Relaxed structures from a DFT study of gaseous GeCl(NH2)2; name: diamidochlorogermanium

They can include metastable forms and fragments. An ion may have rearranged or come apart. Learned potentials proposed many of the starting structures.

The neutral form of GeCl(NH2)2 (1 Cl, 1 Ge, 4 H and 2 N atoms, doublet), relaxed in ωB97X-D3(BJ):
8
pbc="F F F"
Ge -0.743 -0.304 0.015
Cl -2.002 1.465 -0.253
N 0.344 0.153 1.414
H -0.117 0.57 2.211
H 0.992 -0.563 1.715
N 0.424 -0.607 -1.362
H 1.098 0.139 -1.492
H 0.005 -0.851 -2.248

The cation of GeCl(NH2)2 (1 Cl, 1 Ge, 4 H and 2 N atoms, charge +1, singlet), relaxed in ωB97X-D3(BJ):
8
pbc="F F F"
Ge -0.458 0.154 -0.064
Cl -2.388 0.796 -0.335
N 0.306 0.454 1.464
H 1.249 0.164 1.68
H -0.176 0.937 2.207
N 0.33 -0.666 -1.374
H -0.138 -0.821 -2.255
H 1.275 -1.017 -1.322

The anion of GeCl(NH2)2 (1 Cl, 1 Ge, 4 H and 2 N atoms, charge -1, singlet), relaxed in ωB97X-D3(BJ):
8
pbc="F F F"
Ge -0.733 -0.848 0.11
Cl -1.946 1.292 -0.109
N 0.499 -0.238 1.428
H 0.919 0.651 1.172
H 0.013 -0.078 2.305
N 0.445 -0.554 -1.357
H 0.877 0.365 -1.32
H -0.073 -0.589 -2.229
